Relaxed surfaces of Sr5Zr3F22 (P21212)

Miller indices refer to the conventional cell with roughly a = 7.7 Å, b = 10.3 Å, c = 10.3 Å. A slab's termination, or an adsorbate's site, needn't be the most stable one. Unless it was free, the lattice is the bulk crystal's, which may come from another functional.

A (001) slab (44 F, 10 Sr and 6 Zr atoms), relaxed in r2SCAN:
60
Lattice="7.6428 0 0 0 10.333 0 0 0 25.213" pbc="T T F"
F 1.963 3.692 8.171
F 5.68 6.641 8.171
F 5.699 3.829 8.332
F 1.944 6.504 8.332
Sr 0 5.166 8.409
Sr 3.821 5.166 8.451
F 3.564 1.774 8.729
F 4.079 8.559 8.729
F 0.11 2.231 8.758
F 7.533 8.102 8.758
F 1.632 0.239 9.405
F 6.011 10.094 9.405
Zr 1.871 2.196 9.75
Zr 5.772 8.137 9.75
Sr 5.639 2.035 9.996
Sr 2.004 8.298 9.996
F 3.366 3.685 10.406
F 4.276 6.648 10.406
F 0.763 4.096 10.501
F 6.88 6.237 10.501
F 3.203 1.25 11.316
F 0.52 1.7 11.273
F 7.123 8.633 11.273
F 4.44 9.083 11.316
F 6.048 4.031 11.512
F 1.595 6.302 11.512
Zr 0 5.166 12.249
F 5.487 1.038 12.283
Sr 3.821 5.166 12.316
F 2.155 9.295 12.283
Sr 0 0 12.897
F 1.666 4.128 12.93
F 5.977 6.205 12.93
Zr 3.821 0 12.964
F 2.226 1.135 13.701
F 5.417 9.198 13.701
F 4.342 3.467 13.94
F 7.024 3.917 13.897
F 0.619 6.416 13.897
F 3.301 6.866 13.94
F 4.584 1.071 14.712
F 3.059 9.262 14.712
F 7.188 1.481 14.807
F 0.455 8.852 14.807
Sr 1.817 3.131 15.217
Sr 5.825 7.202 15.217
Zr 5.692 2.971 15.463
Zr 1.951 7.362 15.463
F 5.454 4.927 15.808
F 2.189 5.406 15.808
F 3.931 2.935 16.455
F 7.385 3.392 16.484
F 0.258 6.941 16.484
F 3.712 7.398 16.455
Sr 0 0 16.762
Sr 3.821 0 16.804
F 1.877 1.337 16.881
F 5.766 8.996 16.881
F 5.784 1.475 17.042
F 1.859 8.858 17.042

A (001) slab with CO added as an adsorbate (1 C, 44 F, 1 O, 10 Sr and 6 Zr atoms), relaxed in r2SCAN with the first 40 atoms held:
62
Lattice="7.6428 0 0 0 10.333 0 0 0 25.213" pbc="T T F"
F 1.963 3.692 6.921
F 5.68 6.641 6.921
F 5.699 3.829 7.082
F 1.944 6.504 7.082
Sr 0 5.166 7.159
Sr 3.821 5.166 7.201
F 3.564 1.774 7.479
F 0.11 2.231 7.508
F 7.533 8.102 7.508
F 4.079 8.559 7.479
F 1.632 0.239 8.155
F 6.011 10.094 8.155
Zr 1.871 2.196 8.5
Zr 5.772 8.137 8.5
Sr 5.639 2.035 8.746
Sr 2.004 8.298 8.746
F 3.366 3.685 9.156
F 4.276 6.648 9.156
F 0.763 4.096 9.251
F 6.88 6.237 9.251
F 0.52 1.7 10.023
F 7.123 8.633 10.023
F 3.203 1.25 10.066
F 4.44 9.083 10.066
F 6.048 4.031 10.262
F 1.595 6.302 10.262
F 5.487 1.038 11.033
Zr 0 5.166 10.999
F 2.155 9.295 11.033
Sr 3.821 5.166 11.066
Sr 0 0 11.647
Zr 3.821 0 11.714
F 1.666 4.128 11.68
F 5.977 6.205 11.68
F 2.226 1.135 12.451
F 5.417 9.198 12.451
F 7.024 3.917 12.647
F 0.619 6.416 12.647
F 4.342 3.467 12.69
F 3.301 6.866 12.69
F 4.579 1.072 13.472
F 7.187 1.482 13.549
F 3.051 9.262 13.46
F 0.45 8.845 13.559
Sr 1.836 3.133 13.963
Sr 5.839 7.203 13.969
Zr 5.698 2.971 14.209
Zr 1.955 7.362 14.212
F 5.465 4.931 14.55
F 2.215 5.406 14.555
F 3.946 2.963 15.223
F 7.396 3.391 15.228
F 0.27 6.915 15.231
F 3.721 7.417 15.202
Sr 0.012 0.011 15.499
F 1.896 1.341 15.613
F 5.799 8.982 15.643
Sr 3.836 10.296 15.585
F 5.795 1.478 15.787
F 1.849 8.849 15.796
C 3.715 1.718 18.014
O 3.656 2.662 18.618
